Relaxed structures: Fm-3m CaF2(111) on C2/c BiO2(001)

5 cells of CaF2(111) on 2 of BiO2(001), with [1-21] along [1-10]; the film is strained by +3.5% and −3.3% in the plane and +0.2% along its normal. The learned potential PET-MAD placed the film on the substrate, for up to three pairs of terminations. DFT then relaxed up to 6 Å on each side of the interface, with the rest of the substrate held and the rest of the film rigid, and the same atoms of each slab alone.

The interface (32 Bi, 30 Ca, 60 F and 64 O atoms), relaxed in r2SCAN+rVV10:
186
Lattice="2.5826 6.1784 0 -7.7479 6.1784 0 0 0 56" pbc="T T F"
O -1.823 5.273 7.393
O -1.395 6.425 7.85
Bi -3.675 3.789 8.238
O -4.876 5.429 8.335
O -2.412 8.668 9.389
Bi -6.247 6.132 9.717
O -4.947 10.47 9.875
O -2.603 4.229 10.032
Bi -1.575 6.693 10.149
O 0.47 7.387 10.603
O -4.502 7.222 10.829
O -0.208 4.819 11.049
Bi -3.833 9.188 11.001
Bi -1.305 3.049 11.236
O -5.412 4.881 11.261
O 0.299 1.854 11.894
O -2.209 8.129 11.97
Bi 1.234 5.644 12.426
Bi -3.935 5.74 12.565
O -4.935 9.534 12.811
O -2.296 3.38 12.992
O -0.462 6.48 13.513
O -5.621 6.481 13.62
O 0.412 4.113 13.839
Bi -6.463 8.384 13.79
Bi -1.305 8.377 13.85
O -4.74 4.094 13.913
O -0.334 1.045 14.567
O -2.917 7.223 14.567
Bi -1.22 4.858 15.113
Bi -3.802 11.037 15.113
O -2.917 2.493 15.658
O -5.499 8.671 15.658
O -4.727 5.611 16.317
O 0.438 5.611 16.317
Bi -1.291 1.327 16.431
Bi -3.874 7.506 16.431
O -0.438 3.222 16.546
O -3.021 9.401 16.546
O -7.414 6.34 17.204
O -2.249 6.34 17.204
Bi -3.946 3.975 17.75
Bi 1.22 3.975 17.75
O -4.831 7.788 18.295
O 0.334 7.788 18.295
O -5.603 4.727 18.954
O -0.438 4.727 18.954
Bi -6.457 6.622 19.068
Bi -1.291 6.622 19.068
O 0.438 2.339 19.183
O -2.144 8.518 19.183
O -2.917 5.457 19.841
O 2.249 5.457 19.841
Bi -1.22 3.091 20.387
Bi -3.802 9.27 20.387
O -5.499 6.904 20.933
O -0.334 6.904 20.933
O -4.727 3.844 21.591
O 0.438 3.844 21.591
Bi -3.874 5.739 21.706
Bi 1.291 5.739 21.706
O -0.438 1.456 21.82
O -3.021 7.634 21.82
O -2.249 4.574 22.479
O -4.831 10.752 22.479
Bi -6.528 8.387 23.024
Bi -1.363 8.387 23.024
O -4.831 6.021 23.57
O 0.334 6.021 23.57
O -3.033 9.13 24.215
O -0.422 2.962 24.26
Bi -1.299 4.861 24.337
Bi -3.841 11.026 24.329
O -2.104 6.761 24.493
O -7.258 6.766 24.556
O -5.59 9.95 24.943
O -2.912 3.759 25.17
Bi -1.163 1.358 25.735
Bi -3.837 7.423 25.68
O -5.489 5.15 26.189
O -0.405 5.109 26.227
Bi 1.271 3.945 26.777
O -2.261 8.336 26.907
O 0.264 2.206 27.113
Bi -3.851 4.081 27.06
O 1.963 5.817 27.251
O -3.084 5.992 27.299
O -4.801 8.965 27.366
O -2.558 2.746 27.959
Bi -1.153 7.08 28.259
O -5.118 4.395 28.809
Bi -6.582 6.204 28.762
Bi -3.956 8.997 29.274
O -5.077 10.662 29.642
O -2.31 7.893 29.788
O -5.191 7.562 29.979
F 0.16 0.597 30.756
F 0.196 4.315 31.321
F -0.093 7.97 31.318
F -3.183 5.467 31.4
F -3.706 9.329 31.51
Ca -5.361 10.888 32.015
Ca -0.562 2.267 32.111
Ca -4.038 3.471 32.053
Ca -1.045 5.975 32.166
Ca -4.488 7.155 32.151
F -5.668 5.321 32.763
F -6.086 8.726 32.803
F -2.369 7.637 32.942
F -1.911 3.88 32.961
F 1.178 6.381 32.95
F -4.132 3.513 34.384
F -5.163 10.819 34.391
F -0.469 2.222 34.457
F -0.999 5.928 34.475
F -4.583 7.169 34.468
Ca -1.873 3.884 35.248
Ca -5.517 5.122 35.18
Ca 1.236 6.341 35.241
Ca -6.008 8.81 35.209
Ca -2.38 7.604 35.254
F 0.364 4.296 36.02
F -3.266 5.536 36.018
F -6.882 6.756 36.003
F -0.169 8.024 36.004
F -3.776 9.261 36.012
F -1.818 3.847 37.565
F -5.434 5.083 37.565
F 1.281 6.319 37.565
F -2.335 7.554 37.565
F -5.951 8.79 37.565
Ca 0.401 4.273 38.358
Ca -3.215 5.509 38.358
Ca -6.831 6.745 38.358
Ca -0.116 7.98 38.358
Ca -3.731 9.216 38.358
F -0.478 2.227 39.15
F -4.094 3.462 39.15
F -0.995 5.934 39.15
F -4.61 7.169 39.15
F -5.127 10.876 39.15
F 0.42 4.259 40.706
F -3.196 5.495 40.706
F -6.811 6.731 40.706
F -0.097 7.966 40.706
F -3.712 9.202 40.706
Ca -0.46 2.214 41.498
Ca -4.076 3.449 41.498
Ca -0.977 5.921 41.498
Ca -4.592 7.157 41.498
Ca -5.109 10.864 41.498
F -1.856 3.874 42.29
F -5.471 5.11 42.29
F 1.244 6.346 42.29
F -2.372 7.581 42.29
F -5.988 8.817 42.29
F -0.411 2.178 43.85
F -4.027 3.414 43.85
F -0.927 5.885 43.85
F -4.543 7.121 43.85
F -5.06 10.828 43.85
Ca -1.798 3.836 44.645
Ca -5.414 5.072 44.645
Ca 1.301 6.307 44.645
Ca -2.315 7.543 44.645
Ca -5.931 8.779 44.645
F 0.425 4.256 45.435
F -3.191 5.492 45.435
F -6.806 6.728 45.435
F -0.091 7.963 45.435
F -3.707 9.199 45.435
F -1.743 3.8 46.97
F -5.359 5.035 46.97
F 1.356 6.271 46.97
F -2.26 7.507 46.97
F -5.875 8.742 46.97
Ca 0.478 4.224 47.766
Ca -3.138 5.459 47.766
Ca -6.753 6.695 47.766
Ca -0.039 7.931 47.766
Ca -3.654 9.166 47.766
F -0.374 2.164 48.578
F -3.99 3.399 48.578
F -0.891 5.871 48.578
F -4.506 7.106 48.578
F -5.023 10.813 48.578

The slab of C2/c BiO2(001) alone (32 Bi and 64 O atoms), relaxed in r2SCAN+rVV10:
96
Lattice="2.5826 6.1784 0 -7.7479 6.1784 0 0 0 35.84" pbc="T T F"
O -1.823 5.273 6.647
O -1.395 6.425 7.104
Bi -3.675 3.789 7.492
O -4.876 5.429 7.589
O -2.412 8.668 8.643
Bi -6.247 6.132 8.971
O -4.947 10.47 9.129
O -2.603 4.229 9.286
Bi -1.575 6.693 9.403
O 0.47 7.387 9.857
O -4.502 7.222 10.083
O -0.208 4.819 10.303
Bi -3.833 9.188 10.255
Bi -1.305 3.049 10.49
O -5.412 4.881 10.515
O 0.299 1.854 11.148
O -2.209 8.129 11.225
Bi 1.234 5.644 11.68
Bi -3.935 5.74 11.819
O -4.935 9.534 12.066
O -2.296 3.38 12.246
O -0.462 6.48 12.767
O -5.621 6.481 12.874
Bi -6.463 8.384 13.044
O 0.412 4.113 13.093
Bi -1.305 8.377 13.104
O -4.74 4.094 13.167
O -0.334 1.045 13.821
O -2.917 7.223 13.821
Bi -1.22 4.858 14.367
Bi -3.802 11.037 14.367
O -2.917 2.493 14.912
O -5.499 8.671 14.912
O -4.727 5.611 15.571
O 0.438 5.611 15.571
Bi -1.291 1.327 15.685
Bi -3.874 7.506 15.685
O -0.438 3.222 15.8
O -3.021 9.401 15.8
O -7.414 6.34 16.458
O -2.249 6.34 16.458
Bi -3.946 3.975 17.004
Bi 1.22 3.975 17.004
O -4.831 7.788 17.55
O 0.334 7.788 17.55
O -5.603 4.727 18.208
O -0.438 4.727 18.208
Bi -6.457 6.622 18.323
Bi -1.291 6.622 18.323
O 0.438 2.339 18.437
O -2.144 8.518 18.437
O -2.917 5.457 19.096
O 2.249 5.457 19.096
Bi -1.22 3.091 19.641
Bi -3.802 9.27 19.641
O -5.499 6.904 20.187
O -0.334 6.904 20.187
O -4.727 3.844 20.845
O 0.438 3.844 20.845
Bi -3.874 5.739 20.96
Bi 1.291 5.739 20.96
O -0.438 1.456 21.074
O -3.021 7.634 21.074
O -2.249 4.574 21.733
O -4.831 10.752 21.733
Bi -6.528 8.387 22.278
Bi -1.363 8.387 22.278
O -4.831 6.021 22.824
O 0.334 6.021 22.824
O -0.404 2.967 23.533
O -3.032 9.132 23.462
Bi -1.286 4.86 23.585
Bi -3.84 11.033 23.577
O -2.145 6.741 23.723
O -7.258 6.76 23.817
O -5.556 9.928 24.218
O -2.887 3.725 24.404
Bi -3.843 7.431 24.912
Bi -1.145 1.374 25.056
O -5.471 5.132 25.432
O -0.385 5.132 25.488
Bi 1.297 3.967 26.034
O -2.245 8.289 26.083
Bi -3.837 4.008 26.277
O 0.333 2.208 26.354
O -3.105 5.95 26.509
O 2.006 5.813 26.591
O -4.762 9.11 26.754
O -2.56 2.637 27.156
Bi -1.284 7.024 27.523
Bi -6.319 6.133 27.891
O -5.042 4.324 28.01
Bi -4.072 9.064 28.721
O -2.498 7.811 29.027
O -4.758 10.929 29.223
O -5.468 7.713 29.259

The strained slab of Fm-3m CaF2(111) alone (30 Ca and 60 F atoms), relaxed in r2SCAN+rVV10:
90
Lattice="2.5826 6.1784 0 -7.7479 6.1784 0 0 0 30.72" pbc="T T F"
F 0.318 4.33 6.734
F -3.3 5.565 6.734
F -6.915 6.801 6.733
F -0.2 8.036 6.734
F -3.815 9.273 6.734
Ca -0.533 2.272 7.534
Ca -4.15 3.508 7.534
Ca -1.05 5.979 7.534
Ca -4.665 7.216 7.535
Ca -5.182 10.923 7.534
F -1.928 3.931 8.326
F -5.543 5.167 8.327
F 1.17 6.403 8.326
F -2.445 7.637 8.326
F -6.06 8.874 8.326
F -0.484 2.239 9.863
F -4.099 3.474 9.862
F -1 5.946 9.863
F -4.615 7.182 9.863
F -5.133 10.889 9.863
Ca -1.873 3.896 10.654
Ca -5.488 5.131 10.655
Ca 1.226 6.367 10.655
Ca -2.389 7.603 10.655
Ca -6.005 8.839 10.654
F 0.354 4.318 11.443
F -3.261 5.553 11.443
F -6.877 6.789 11.443
F -0.162 8.025 11.443
F -3.778 9.261 11.443
F -1.817 3.86 12.998
F -5.433 5.095 12.998
F 1.282 6.331 12.998
F -2.334 7.567 12.998
F -5.95 8.803 12.998
Ca 0.402 4.286 13.79
Ca -3.214 5.521 13.79
Ca -6.83 6.757 13.79
Ca -0.115 7.993 13.79
Ca -3.73 9.228 13.79
F -0.477 2.239 14.583
F -4.093 3.475 14.583
F -0.994 5.946 14.583
F -4.609 7.182 14.583
F -5.126 10.889 14.583
F 0.421 4.272 16.139
F -3.195 5.507 16.139
F -6.81 6.743 16.139
F -0.096 7.979 16.139
F -3.711 9.214 16.139
Ca -0.459 2.226 16.931
Ca -4.075 3.462 16.931
Ca -0.976 5.933 16.931
Ca -4.591 7.169 16.931
Ca -5.108 10.876 16.931
F -1.855 3.886 17.723
F -5.47 5.122 17.723
F 1.244 6.358 17.723
F -2.371 7.594 17.723
F -5.987 8.829 17.723
F -0.41 2.19 19.283
F -4.026 3.426 19.283
F -0.926 5.897 19.283
F -4.542 7.133 19.283
F -5.059 10.84 19.283
Ca -1.797 3.848 20.078
Ca -5.413 5.084 20.078
Ca 1.302 6.32 20.078
Ca -2.314 7.556 20.078
Ca -5.93 8.791 20.078
F 0.426 4.269 20.868
F -3.189 5.504 20.868
F -6.805 6.74 20.868
F -0.09 7.976 20.868
F -3.706 9.211 20.868
F -1.742 3.812 22.403
F -5.358 5.048 22.403
F 1.357 6.284 22.403
F -2.259 7.519 22.403
F -5.875 8.755 22.403
Ca 0.479 4.236 23.199
Ca -3.137 5.472 23.199
Ca -6.753 6.707 23.199
Ca -0.038 7.943 23.199
Ca -3.653 9.179 23.199
F -0.373 2.176 24.011
F -3.989 3.412 24.011
F -0.89 5.883 24.011
F -4.505 7.119 24.011
F -5.022 10.826 24.011

The interface (32 Bi, 30 Ca, 60 F and 64 O atoms), relaxed in r2SCAN+rVV10:
186
Lattice="2.5826 6.1784 0 -7.7479 6.1784 0 0 0 53.76" pbc="T T F"
Bi -3.991 3.705 6.821
O -0.854 7.822 6.811
O -5.319 5.688 7.066
O 0.043 1.902 7.932
O -2.922 8.88 7.955
O -2.607 4.03 8.37
Bi -6.403 6.534 8.528
Bi -1.598 6.889 8.493
O -5.173 11.05 8.925
Bi -1.191 2.878 9.46
O 0.266 7.289 9.51
O -0.321 4.733 9.577
O -4.786 7.506 9.552
Bi -3.929 9.444 9.685
O -5.364 5.013 9.863
O 0.316 1.708 10.527
O -2.342 8.175 10.469
Bi 1.123 5.638 10.881
Bi -3.867 5.787 11.173
O -2.287 3.333 11.33
O -4.922 9.628 11.517
O -0.554 6.439 12.126
O -5.553 6.511 12.27
Bi -1.238 8.394 12.286
O 0.368 4.054 12.419
Bi -6.492 8.37 12.354
O -4.67 4.12 12.477
O -0.334 1.045 13.107
O -2.917 7.223 13.107
Bi -1.22 4.858 13.653
Bi -3.802 11.037 13.653
O -2.917 2.493 14.199
O -5.499 8.671 14.199
O -4.727 5.611 14.857
O 0.438 5.611 14.857
Bi -1.291 1.327 14.972
Bi -3.874 7.506 14.972
O -0.438 3.222 15.086
O -3.021 9.401 15.086
O -7.414 6.34 15.745
O -2.249 6.34 15.745
Bi -3.946 3.975 16.29
Bi 1.22 3.975 16.29
O -4.831 7.788 16.836
O 0.334 7.788 16.836
O -5.603 4.727 17.494
O -0.438 4.727 17.494
Bi -6.457 6.622 17.609
Bi -1.291 6.622 17.609
O 0.438 2.339 17.723
O -2.144 8.518 17.723
O -2.917 5.457 18.382
O 2.249 5.457 18.382
Bi -1.22 3.091 18.927
Bi -3.802 9.27 18.927
O -5.499 6.904 19.473
O -0.334 6.904 19.473
O -4.727 3.844 20.131
O 0.438 3.844 20.131
Bi -3.874 5.739 20.246
Bi 1.291 5.739 20.246
O -0.438 1.456 20.361
O -3.021 7.634 20.361
O -2.249 4.574 21.019
O -4.831 10.752 21.019
Bi -6.528 8.387 21.565
Bi -1.363 8.387 21.565
O -4.831 6.021 22.11
O 0.334 6.021 22.11
O -0.408 3.016 22.762
Bi -1.273 4.885 22.848
O -3.08 9.107 22.8
Bi -3.922 11.032 22.93
O -2.169 6.743 22.995
O -7.103 6.831 23.121
O -5.664 10.078 23.589
O -2.824 3.571 23.705
Bi -3.947 7.486 24.095
Bi -1.094 1.402 24.307
O -0.335 5.373 24.705
O -5.412 4.941 24.827
O -2.419 8.065 25.498
O 0.196 2.396 25.648
Bi -3.793 3.66 25.552
Bi 1.287 4.093 25.638
O 2.329 5.891 25.64
O -2.969 5.56 25.844
O -4.822 8.983 25.841
O -2.54 2.027 26.213
Bi -1.144 6.415 26.543
Bi -6.204 5.868 26.95
O 0.125 4.957 27.271
O -4.858 3.995 27.356
Bi -3.812 8.688 27.733
O -4.786 10.72 28.027
O -2.036 7.171 28.148
F -5.541 6.227 29.288
F 1.101 3.198 29.64
F 0.672 7.146 29.569
F -2.434 4.63 29.709
F -3.049 8.57 30.003
Ca 1.87 5.351 30.151
Ca -1.088 2.936 30.408
Ca -1.56 6.719 30.396
Ca -4.557 4.369 30.475
Ca -5.265 8.006 30.712
F 0.342 1.144 31.206
F -0.173 5.026 31.163
F -0.698 8.76 31.232
F -4.42 10.201 31.235
F -3.807 6.351 31.317
F -1.098 3.01 32.728
F -4.74 4.292 32.769
F -1.624 6.73 32.78
F 1.901 5.506 32.867
F -5.273 8.016 32.901
Ca 0.206 1.341 33.588
Ca -0.249 5.074 33.558
Ca -3.842 6.331 33.622
Ca -0.783 8.788 33.564
Ca -4.407 10.089 33.589
F 1.094 3.415 34.385
F -2.481 4.645 34.356
F -6.091 5.905 34.371
F 0.589 7.163 34.384
F -2.996 8.393 34.358
F 0.192 1.416 35.922
F -0.325 5.123 35.922
F -3.94 6.359 35.922
F -0.841 8.83 35.922
F -4.457 10.066 35.922
Ca 1.072 3.461 36.713
Ca -2.544 4.697 36.713
Ca -6.16 5.933 36.713
Ca 0.555 7.168 36.713
Ca -3.06 8.404 36.713
F -1.148 3.037 37.506
F -4.764 4.272 37.506
F 1.951 5.508 37.506
F -1.665 6.744 37.506
F -5.28 7.979 37.506
F 1.053 3.475 39.062
F -2.563 4.711 39.062
F -6.179 5.947 39.062
F 0.536 7.183 39.062
F -3.079 8.418 39.062
Ca -1.166 3.05 39.854
Ca -4.782 4.285 39.854
Ca 1.933 5.521 39.854
Ca -1.683 6.757 39.854
Ca -5.299 7.992 39.854
F 0.229 1.389 40.646
F -0.287 5.096 40.646
F -3.903 6.332 40.646
F -0.804 8.803 40.646
F -4.42 10.039 40.646
F -1.216 3.085 42.206
F -4.831 4.321 42.206
F 1.883 5.557 42.206
F -1.732 6.792 42.206
F -5.348 8.028 42.206
Ca 0.172 1.427 43.001
Ca -0.345 5.134 43.001
Ca -3.96 6.37 43.001
Ca -0.861 8.841 43.001
Ca -4.477 10.077 43.001
F 1.047 3.479 43.791
F -2.568 4.714 43.791
F -6.184 5.95 43.791
F 0.531 7.186 43.791
F -3.085 8.421 43.791
F 0.117 1.464 45.326
F -0.4 5.17 45.326
F -4.015 6.406 45.326
F -0.916 8.878 45.326
F -4.532 10.113 45.326
Ca 0.995 3.511 46.122
Ca -2.621 4.747 46.122
Ca -6.237 5.982 46.122
Ca 0.478 7.218 46.122
Ca -3.138 8.454 46.122
F -1.252 3.099 46.934
F -4.868 4.335 46.934
F 1.847 5.571 46.934
F -1.769 6.807 46.934
F -5.384 8.042 46.934

The slab of C2/c BiO2(001) alone (32 Bi and 64 O atoms), relaxed in r2SCAN+rVV10:
96
Lattice="2.5826 6.1784 0 -7.7479 6.1784 0 0 0 34.56" pbc="T T F"
Bi -3.991 3.705 6.614
O -0.854 7.822 6.604
O -5.319 5.688 6.859
O 0.043 1.902 7.725
O -2.922 8.88 7.748
O -2.607 4.03 8.163
Bi -6.403 6.534 8.321
Bi -1.598 6.889 8.287
O -5.173 11.05 8.719
Bi -1.191 2.878 9.253
O 0.266 7.289 9.303
O -4.786 7.506 9.345
O -0.321 4.733 9.37
Bi -3.929 9.444 9.479
O -5.364 5.013 9.657
O 0.316 1.708 10.321
O -2.342 8.175 10.262
Bi 1.123 5.638 10.674
Bi -3.867 5.787 10.966
O -2.287 3.333 11.123
O -4.922 9.628 11.31
O -0.554 6.439 11.92
O -5.553 6.511 12.064
Bi -6.492 8.37 12.148
Bi -1.238 8.394 12.079
O 0.368 4.054 12.212
O -4.67 4.12 12.27
O -0.334 1.045 12.901
O -2.917 7.223 12.901
Bi -1.22 4.858 13.446
Bi -3.802 11.037 13.446
O -2.917 2.493 13.992
O -5.499 8.671 13.992
O -4.727 5.611 14.65
O 0.438 5.611 14.65
Bi -1.291 1.327 14.765
Bi -3.874 7.506 14.765
O -0.438 3.222 14.88
O -3.021 9.401 14.88
O -7.414 6.34 15.538
O -2.249 6.34 15.538
Bi -3.946 3.975 16.084
Bi 1.22 3.975 16.084
O -4.831 7.788 16.629
O 0.334 7.788 16.629
O -5.603 4.727 17.287
O -0.438 4.727 17.287
Bi -6.457 6.622 17.402
Bi -1.291 6.622 17.402
O 0.438 2.339 17.517
O -2.144 8.518 17.517
O -2.917 5.457 18.175
O 2.249 5.457 18.175
Bi -1.22 3.091 18.721
Bi -3.802 9.27 18.721
O -5.499 6.904 19.266
O -0.334 6.904 19.266
O -4.727 3.844 19.925
O 0.438 3.844 19.925
Bi -3.874 5.739 20.039
Bi 1.291 5.739 20.039
O -0.438 1.456 20.154
O -3.021 7.634 20.154
O -2.249 4.574 20.812
O -4.831 10.752 20.812
Bi -6.528 8.387 21.358
Bi -1.363 8.387 21.358
O -4.831 6.021 21.903
O 0.334 6.021 21.903
O -0.269 3.135 22.622
Bi -1.293 4.931 22.645
O -2.982 9.181 22.6
O -2.213 6.75 22.75
Bi -3.875 11.037 22.705
O -7.186 6.802 22.834
O -2.796 3.609 23.507
O -5.316 9.849 23.731
Bi -3.969 7.485 24.025
Bi -1.077 1.506 24.088
O -0.27 5.469 24.464
O -5.392 5.099 24.667
O -2.263 8.139 25.126
O 2.281 6.04 25.319
O 0.398 2.378 25.409
Bi -3.744 3.725 25.377
Bi 1.233 4.211 25.483
O -2.834 5.583 25.49
O -2.468 2.123 26.082
Bi -1.144 6.551 26.302
O -4.656 7.518 26.253
Bi -6.271 5.877 26.574
O -4.984 10.195 26.863
O -4.886 3.977 27.112
O 0.071 5.088 27.057
Bi -3.741 8.576 27.797
O -2.1 7.196 27.935
